Relaxed crystal structures

In4GeTe4 (I-43m), relaxed in r2SCAN+rVV10:
{"group": "I-43m", "cell": {"a": 12.5}, "sites": [["Ge", "6b", 0, 0.5, 0.5], ["In", "24g", 0.1223, 0.1223, 0.6159], ["Te", "24g", 0.2367, 0.2367, 0.0084]]}

CdIn2Te4 (P-42m), relaxed in r2SCAN+rVV10:
{"group": "P-42m", "cell": {"a": 6.243, "c": 6.345}, "sites": [["Cd", "1a", 0, 0, 0], ["In", "2f", 0.5, 0, 0.5], ["Te", "4n", 0.2749, 0.2749, 0.2276]]}

KIn3Te5 (P213), relaxed in r2SCAN+rVV10:
{"group": "P2_13", "cell": {"a": 10.896}, "sites": [["K", "4a", 0.3657, 0.3657, 0.3657], ["In", "12b", 0.2844, 0.9571, 0.1074], ["Te", "4a", 0.0464, 0.0464, 0.0464], ["Te", "4a", 0.6893, 0.6893, 0.6893], ["Te", "12b", 0.1118, 0.218, 0.453]]}

InTeCl (P213), relaxed in r2SCAN+rVV10:
{"group": "P2_13", "cell": {"a": 7.291}, "sites": [["In", "4a", 0.4121, 0.4121, 0.4121], ["Te", "4a", 0.9469, 0.9469, 0.9469], ["Cl", "4a", 0.6031, 0.6031, 0.6031]]}

In4SnTe4 (I-43m), relaxed in r2SCAN+rVV10:
{"group": "I-43m", "cell": {"a": 12.748}, "sites": [["Sn", "6b", 0, 0.5, 0.5], ["In", "24g", 0.1282, 0.1282, 0.6175], ["Te", "24g", 0.2365, 0.2365, 0.0026]]}

In12Sn5Te12 (I-43m), relaxed in PBEsol:
{"group": "I-43m", "cell": {"a": 12.732}, "sites": [["Sn", "2a", 0, 0, 0], ["Sn", "8c", 0.1257, 0.1257, 0.1257], ["In", "24g", 0.2488, 0.2488, 0.9945], ["Te", "24g", 0.3847, 0.3847, 0.1083]]}

In12Sn5Te12 (I-43m), relaxed in r2SCAN+rVV10:
{"group": "I-43m", "cell": {"a": 12.779}, "sites": [["Sn", "2a", 0, 0, 0], ["Sn", "8c", 0.1252, 0.1252, 0.1252], ["In", "24g", 0.2481, 0.2481, 0.9949], ["Te", "24g", 0.3832, 0.3832, 0.1095]]}

MgIn2Te4 (P-42m), relaxed in PBEsol:
{"group": "P-42m", "cell": {"a": 6.228, "c": 6.23}, "sites": [["Mg", "1a", 0, 0, 0], ["In", "2f", 0.5, 0, 0.5], ["Te", "4n", 0.2755, 0.2755, 0.2218]]}

MgIn2Te4 (I-4), relaxed in PBEsol:
{"group": "I-4", "cell": {"a": 6.243, "c": 12.396}, "sites": [["Mg", "2a", 0, 0, 0], ["In", "2b", 0, 0, 0.5], ["In", "2c", 0, 0.5, 0.25], ["Te", "8g", 0.2773, 0.2234, 0.1381]]}

ZnIn2Te4 (I-4), relaxed in PBEsol:
{"group": "I-4", "cell": {"a": 6.102, "c": 12.306}, "sites": [["Zn", "2a", 0, 0, 0], ["In", "2b", 0, 0, 0.5], ["In", "2c", 0, 0.5, 0.25], ["Te", "8g", 0.2687, 0.2082, 0.1337]]}

MgIn2Te4 (P-42c), relaxed in r2SCAN+rVV10:
{"group": "P-42c", "cell": {"a": 6.278, "c": 12.506}, "sites": [["Mg", "2e", 0, 0, 0], ["In", "2f", 0.5, 0.5, 0], ["In", "2d", 0, 0.5, 0.25], ["Te", "8n", 0.2709, 0.2261, 0.1355]]}
